Relaxed surfaces of Sm3Au3Sb4 (I-43d)

Miller indices refer to the conventional cell with roughly a = 10.0 Å. A slab's termination, or an adsorbate's site, needn't be the most stable one. Unless it was free, the lattice is the bulk crystal's, which may come from another functional.

A (110) slab (12 Au, 16 Sb and 12 Sm atoms), relaxed in r2SCAN+rVV10:
40
Lattice="8.6142 0 0 -2.8714 8.1215 0 0 0 29.5269" pbc="T T F"
Sb 5.109 3.814 7.681
Au -0.993 3.424 8.588
Sb 0.897 1.322 8.843
Sm 2.116 4.321 8.959
Au 3.763 1.815 9.074
Sm -2.149 6.159 9.547
Sb 0.992 7.341 9.792
Sm 6.408 1.547 10.471
Au 3.537 6.623 10.451
Sb 4.351 4.01 11.236
Sb 0 4.074 11.243
Sm 2.194 1.585 11.951
Au -0.608 6.67 12.097
Sb 5.334 7.459 12.41
Au -0.661 2.032 13.066
Sm 2.181 6.045 13.056
Sb 5.272 1.337 13.529
Sm 6.48 4.603 13.827
Au 3.625 3.555 13.899
Sb 0.966 3.478 14.769
Sb -0.47 7.539 14.758
Au 2.189 7.616 15.628
Sm 7.916 0.543 15.7
Sb 3.837 5.398 15.998
Sm 3.617 1.985 16.471
Au -2.096 6.093 16.461
Sb 6.77 3.398 17.117
Au 0.828 2.61 17.43
Sm 0.759 5.646 17.576
Sb 1.436 0.013 18.284
Sb 2.916 8.071 18.291
Au 4.973 2.563 19.076
Sm 4.972 5.608 19.056
Sb 2.427 3.281 19.735
Sm -0.713 2.099 19.98
Au 2.327 5.876 20.453
Sm 3.552 0.261 20.568
Sb -0.539 5.382 20.684
Au -2.429 7.484 20.939
Sb 3.673 7.875 21.846

A (110) slab with N added as an adsorbate (12 Au, 1 N, 16 Sb and 12 Sm atoms), relaxed in RPBE with the first 31 atoms held:
41
Lattice="8.7792 0 0 -2.9264 8.2771 0 0 0 29.7964" pbc="T T F"
Sb 5.21 3.908 6.372
Au -1.002 3.157 6.98
Au 3.909 1.776 7.597
Sb 0.979 1.302 7.653
Sm 2.139 4.321 7.793
Sm 6.606 6.085 8.396
Sb 0.992 7.45 8.522
Au 3.592 6.813 9.248
Sm 6.507 1.673 9.254
Sb 4.403 4.116 10.057
Sb -0.044 4.202 10.07
Sm 2.216 1.688 10.773
Au -0.592 6.881 10.931
Sb 5.437 7.646 11.229
Au -0.68 2.114 11.918
Sm 2.216 6.193 11.91
Sb 5.366 1.412 12.371
Sm 6.604 4.757 12.686
Au 3.697 3.669 12.78
Sb -0.493 7.747 13.638
Sb 0.97 3.609 13.659
Au 2.234 7.808 14.516
Sm 8.067 0.618 14.61
Sb 3.903 5.55 14.926
Sm 3.679 2.055 15.386
Au -2.143 6.253 15.378
Sb 6.9 3.508 16.067
Au 0.872 2.743 16.365
Sm 0.753 5.826 16.523
Sb 1.419 0.064 17.226
Sb 2.94 8.255 17.239
Au 4.927 2.885 17.93
Sm 5.017 5.894 18.018
Sb 2.334 3.339 18.768
Sm 7.636 1.954 19.189
Sb -0.535 5.602 19.638
Au 2.34 5.974 19.635
Sm 3.978 0.47 19.707
Au -2.433 7.657 20.002
N 5.971 1.217 20.476
Sb 3.868 7.683 21.217

A (110) slab with N added as an adsorbate (12 Au, 1 N, 16 Sb and 12 Sm atoms, net moment 0.8 μB), relaxed in RPBE with the first 31 atoms held:
41
Lattice="8.7792 0 0 -2.9264 8.2771 0 0 0 29.7964" pbc="T T F"
Sb 5.21 3.908 6.372
Au -1.002 3.157 6.98
Au 3.909 1.776 7.597
Sb 0.979 1.302 7.653
Sm 2.139 4.321 7.793
Sm 6.606 6.085 8.396
Sb 0.992 7.45 8.522
Au 3.592 6.813 9.248
Sm 6.507 1.673 9.254
Sb 4.403 4.116 10.057
Sb -0.044 4.202 10.07
Sm 2.216 1.688 10.773
Au -0.592 6.881 10.931
Sb 5.437 7.646 11.229
Au -0.68 2.114 11.918
Sm 2.216 6.193 11.91
Sb 5.366 1.412 12.371
Sm 6.604 4.757 12.686
Au 3.697 3.669 12.78
Sb -0.493 7.747 13.638
Sb 0.97 3.609 13.659
Au 2.234 7.808 14.516
Sm 8.067 0.618 14.61
Sb 3.903 5.55 14.926
Sm 3.679 2.055 15.386
Au -2.143 6.253 15.378
Sb 6.9 3.508 16.067
Au 0.872 2.743 16.365
Sm 0.753 5.826 16.523
Sb 1.419 0.064 17.226
Sb 2.94 8.255 17.239
Au 4.949 2.632 17.981
Sm 5.595 5.692 18.423
Sb 2.418 3.536 18.716
Sm -0.843 2.457 18.986
Au 2.098 6.224 19.298
N -1.495 4.551 19.39
Sm 3.448 0.501 19.537
Au -2.401 7.717 20.543
Sb -0.41 5.778 20.713
Sb 3.681 8.216 20.666

A (110) slab with N added as an adsorbate (12 Au, 1 N, 16 Sb and 12 Sm atoms), relaxed in RPBE with the first 31 atoms held:
41
Lattice="8.7792 0 0 -2.9264 8.2771 0 0 0 29.7964" pbc="T T F"
Sb 5.21 3.908 6.372
Au -1.002 3.157 6.98
Au 3.909 1.776 7.597
Sb 0.979 1.302 7.653
Sm 2.139 4.321 7.793
Sm 6.606 6.085 8.396
Sb 0.992 7.45 8.522
Au 3.592 6.813 9.248
Sm 6.507 1.673 9.254
Sb 4.403 4.116 10.057
Sb -0.044 4.202 10.07
Sm 2.216 1.688 10.773
Au -0.592 6.881 10.931
Sb 5.437 7.646 11.229
Au -0.68 2.114 11.918
Sm 2.216 6.193 11.91
Sb 5.366 1.412 12.371
Sm 6.604 4.757 12.686
Au 3.697 3.669 12.78
Sb -0.493 7.747 13.638
Sb 0.97 3.609 13.659
Au 2.234 7.808 14.516
Sm 8.067 0.618 14.61
Sb 3.903 5.55 14.926
Sm 3.679 2.055 15.386
Au -2.143 6.253 15.378
Sb 6.9 3.508 16.067
Au 0.872 2.743 16.365
Sm 0.753 5.826 16.523
Sb 1.419 0.064 17.226
Sb 2.94 8.255 17.239
Au 5.1 2.787 18.08
Sm 5.089 6.192 18.417
Sb 2.457 3.248 18.744
Sm 8.069 1.743 18.999
Sm 3.593 0.164 19.474
Sb -0.387 5.162 19.669
Au 2.364 5.801 19.761
N 5.135 8.006 20.029
Au -1.81 7.122 20.701
Sb 3.399 7.835 21.223

A (110) slab (12 Au, 16 Sb and 12 Sm atoms), relaxed in RPBE with the first 31 atoms held:
40
Lattice="8.7792 0 0 -2.9264 8.2771 0 0 0 29.7964" pbc="T T F"
Sb 5.21 3.908 6.372
Au -1.002 3.157 6.98
Au 3.909 1.776 7.597
Sb 0.979 1.302 7.653
Sm 2.139 4.321 7.793
Sm 6.606 6.085 8.396
Sb 0.992 7.45 8.522
Au 3.592 6.813 9.248
Sm 6.507 1.673 9.254
Sb 4.403 4.116 10.057
Sb -0.044 4.202 10.07
Sm 2.216 1.688 10.773
Au -0.592 6.881 10.931
Sb 5.437 7.646 11.229
Au -0.68 2.114 11.918
Sm 2.216 6.193 11.91
Sb 5.366 1.412 12.371
Sm 6.604 4.757 12.686
Au 3.697 3.669 12.78
Sb -0.493 7.747 13.638
Sb 0.97 3.609 13.659
Au 2.234 7.808 14.516
Sm 8.067 0.618 14.61
Sb 3.903 5.55 14.926
Sm 3.679 2.055 15.386
Au -2.143 6.253 15.378
Sb 6.9 3.508 16.067
Au 0.872 2.743 16.365
Sm 0.753 5.826 16.523
Sb 1.419 0.064 17.226
Sb 2.94 8.255 17.239
Au 5.048 2.678 18.054
Sm 5.052 5.818 18.054
Sb 2.445 3.314 18.774
Sm 8.06 1.948 18.891
Sm 3.605 0.196 19.5
Sb -0.491 5.461 19.636
Au 2.437 5.916 19.676
Au -2.467 7.318 20.32
Sb 3.736 8.029 20.922
